Relaxed point defects in WAlIr (F-43m)

Each is one defect in a periodic cell, named by the atoms that it adds and removes. Nearby atoms may have rearranged, and its site needn't be the most stable one. Unless it was free, the lattice is the bulk crystal's, which may come from another functional.

One Al vacancy (Al15Ir16W16), relaxed in r2SCAN:
47
Lattice="-5.9105 5.9105 -5.9105 5.9105 5.9105 -5.9105 5.9105 -5.9105 -5.9105" pbc="T T T"
Ir 4.443 4.443 -16.245
Ir 7.378 4.424 -13.288
Ir 4.424 7.378 -13.288
W 0.031 0.031 -11.79
Al 2.982 0.01 -11.811
Al 5.9 2.929 -11.811
Al 0.01 2.982 -11.811
W 2.955 2.955 -11.824
Al 2.929 5.9 -11.811
W 5.879 5.879 -11.79
Ir 7.397 1.467 -10.354
Ir 1.467 7.397 -10.354
Ir 1.498 1.498 -10.323
Ir 4.412 4.412 -10.323
W 2.955 -0.003 -8.866
Al 5.9 0.01 -8.892
W 8.866 0 -8.866
W -0.003 2.955 -8.866
W 5.913 2.955 -8.866
Al 0.01 5.9 -8.892
W 2.955 5.913 -8.866
W 0 8.866 -8.866
Al 0.01 0.01 -8.839
Al 5.9 5.9 -8.839
Ir 4.443 -4.424 -7.378
Ir 7.378 -1.467 -7.397
Ir 4.412 1.498 -7.409
Ir -4.424 4.443 -7.378
Ir 1.498 4.412 -7.409
Ir -1.467 7.378 -7.397
W 2.955 -2.955 -5.91
Al 2.929 0.01 -5.921
W 5.879 0.031 -5.942
Al 0.01 2.929 -5.921
W -2.955 2.955 -5.91
W 2.955 2.955 -5.908
Al 5.9 2.982 -5.921
W 0.031 5.879 -5.942
Al 2.982 5.9 -5.921
Ir 4.424 -1.467 -4.443
Ir 1.467 1.467 -4.424
Ir -1.467 4.424 -4.443
Al 2.955 -2.955 -2.955
W 2.955 0 -2.955
Al -2.955 2.955 -2.955
W 0 2.955 -2.955
Al 2.955 2.955 -2.955
